Relaxed structures: amorphous Ti83Zr17 oxide

A learned potential made each cell by melting and quenching, and DFT then relaxed it at 0 K.

A cell of the glass, with its volume free (O68Ti28Zr6), relaxed in r2SCAN+rVV10:
102
Lattice="10.5973 0 0 0 10.5973 0 0 0 10.5973" pbc="T T T"
O 2.114 7.219 0.023
Ti 6.581 4.333 0.267
Ti 8.396 6.549 0.251
O 10.189 6.597 0.351
O 3.722 2.231 0.537
O 0.704 9.682 0.603
O 0.057 3.908 0.739
O 3.104 4.927 0.703
Ti 4.706 0.598 0.768
O 9.826 1.504 0.801
Ti 7.816 1.536 0.905
O 8.15 8.3 1.015
O 4.614 7.256 1.443
O 7.894 3.272 1.5
O 7.224 5.754 1.468
Zr 0.811 7.836 1.549
Ti 10.397 0.047 1.88
O 6.127 1.242 1.877
O 5.503 4.084 1.858
O 8.386 0.032 1.977
O 3.92 10.179 1.995
Ti 3.693 3.937 2.153
O 1.083 5.869 2.24
Ti 0.09 4.158 2.678
Ti 4.411 8.531 2.7
O 1.224 0.612 2.839
O 1.822 3.298 2.757
O 2.306 8.034 2.843
O 10.177 8.969 2.801
O 6.277 8.777 2.94
Ti 8.031 8.918 2.892
Ti 7.395 4.491 3.029
O 9.119 5.23 2.995
O 3.91 2.201 3.205
O 9.866 2.696 3.504
O 3.573 5.143 3.548
Ti 5.55 1.561 3.723
Ti 2.084 1.783 3.81
O 6.811 2.85 3.903
Zr 2.184 6.409 4.095
O 8.832 7.366 4.236
O 4.147 7.828 4.339
O 6.329 5.396 4.397
O 0.536 5.001 4.465
O 8.441 9.886 4.488
O 5.776 0.144 4.853
O 8.329 4.196 5.014
Ti 9.486 5.791 4.959
O 3.03 0.652 5.103
Ti 9.852 8.764 5.242
Ti 9.558 2.647 5.347
O 0.867 1.991 5.357
O 0.77 9.737 5.445
Zr 5.171 6.657 5.549
O 5.12 2.407 5.572
Ti 6.399 3.769 5.695
O 0.301 7.095 5.757
O 6.582 8.134 5.869
O 8.475 1.43 6.126
O 2.945 6.532 6.084
Zr 7.252 10.2 6.197
O 4.886 4.707 6.342
Ti 1.377 0.568 6.413
Ti 4.321 0.887 6.413
O 10.065 3.895 6.675
O 8.893 8.862 6.756
O 8.567 6.081 6.863
O 4.535 9.778 7.068
O 7.224 3.669 7.405
O 6.244 1.063 7.542
O 2.84 1.273 7.513
Zr 1.537 6.922 7.453
Ti 7.394 7.446 7.461
O 5.824 6.524 7.59
O 0.195 0.523 7.763
Ti 9.218 4.695 8.024
Ti 4.527 4.936 8.185
O 1.547 8.749 8.201
O 6.874 9.3 8.195
Ti 7.417 2.072 8.488
O 4.214 3.231 8.542
O 0.189 5.697 8.529
O 2.937 5.757 8.675
Ti 5.02 9.579 8.838
O 9.292 2.868 8.909
Ti 0.593 9.978 9.176
O 7.774 7.462 9.347
Ti 3.001 2.073 9.404
O 1.615 3.445 9.415
O 4.386 8.022 9.362
O 9.557 9.339 9.418
O 3.943 0.317 9.607
O 8.019 0.706 9.741
O 8.092 4.989 9.769
O 1.354 1.082 9.889
O 5.308 5.349 9.906
Ti 0.095 2.472 10.038
O 6.555 2.622 10.05
Ti 7.804 9.33 9.968
Zr 1.27 5.288 10.399
Ti 3.928 6.674 10.516
O 6.021 9.953 10.552

A cell of the glass, with its volume free (O68Ti28Zr6), relaxed in r2SCAN+rVV10:
102
Lattice="10.4555 0 0 0 10.4555 0 0 0 10.4555" pbc="T T T"
O 8.632 5.193 0.048
O 5.692 4.356 0.349
O 2.279 1.484 0.459
O 3.127 6.353 0.474
O 7.701 2.436 0.577
O 4.416 8.506 0.607
Zr 3.799 0.251 0.853
Ti 8.905 3.576 1.085
O 9.597 7.891 1.125
O 5.052 1.931 1.242
O 0.663 5.542 1.208
Zr 0.499 1.192 1.286
O 8.958 0.136 1.371
O 3.349 4.193 1.429
O 6.29 9.68 1.859
Ti 4.905 3.514 2.109
Ti 2.298 5.766 2.137
O 0.88 9.703 2.224
O 9.881 2.59 2.389
Ti 5.296 8.065 2.415
O 6.591 6.809 2.532
Ti 7.632 0.054 2.716
O 8.24 4.334 2.685
O 3.465 9.992 2.76
Ti 10.252 8.209 2.935
O 1.672 1.517 3.013
O 3.74 6.848 3.015
O 7.407 1.813 3.213
O 1.266 7.021 3.361
O 8.687 9.143 3.472
O 5.856 4.339 3.602
O 1.87 4.638 3.599
O 3.91 2.851 3.655
Ti 7.507 5.768 3.731
O 9.253 6.62 3.679
Ti 1.973 10.205 3.764
Ti 8.683 2.868 4.011
O 5.465 8.598 4.096
Ti 2.081 2.838 4.263
O 9.591 1.189 4.649
O 0.411 9.138 4.584
Zr 0.182 5.555 4.789
Ti 3.228 7.072 4.834
O 0.292 3.377 4.951
O 7.248 10.36 5.021
Ti 4.77 3.783 5.128
O 8.592 4.611 5.118
O 2.878 8.965 5.108
O 6.823 6.68 5.307
Ti 9.327 9.897 5.252
O 1.777 1.161 5.361
O 4.247 5.502 5.435
Ti 6.446 8.663 5.641
O 7.681 2.431 5.751
O 1.83 6.392 5.88
O 2.861 3.416 5.992
O 8.381 8.558 6.12
Ti 0.201 1.753 6.217
O 4.838 2.103 6.204
O 4.499 7.594 6.219
Ti 6.396 1.118 6.309
O 6.128 4.316 6.346
O 5.304 9.953 6.498
O 10.02 6.49 6.592
Ti 5.669 6.107 6.772
Ti 3.628 9.225 6.839
O 10.145 0.1 6.873
Ti 7.907 3.833 7
O 9.719 3.17 7.356
Ti 8.522 7.279 7.438
Ti 3.246 2.343 7.504
O 6.566 7.868 7.567
O 1.688 8.724 7.571
O 3.155 0.42 7.674
O 7.678 5.669 7.757
Ti 1.19 6.792 7.77
O 1.261 1.81 7.911
O 6.889 1.143 7.961
O 2.782 6.285 8.422
O 4.166 8.432 8.498
Ti 1.415 10.34 8.491
O 5.228 5.585 8.562
O 7.251 3.56 8.694
O 2.309 3.757 8.681
O 4.498 2.842 8.819
Ti 0.467 3.494 8.778
O 0.25 5.352 8.805
O 9.249 7.798 8.978
Zr 5.946 8.767 9.466
O 7.67 9.806 9.614
Zr 6.199 2.034 9.717
Zr 3.752 4.743 9.717
Ti 6.864 5.357 9.688
O 1.086 7.512 9.736
O 0.044 0.064 9.769
O 5.181 0.232 9.793
Ti 2.943 7.865 9.811
O 2.438 9.675 9.955
O 6.699 7.056 10.23
O 10.357 2.876 10.367
Ti 10.158 6.427 10.439
Ti 9.174 9.383 10.355
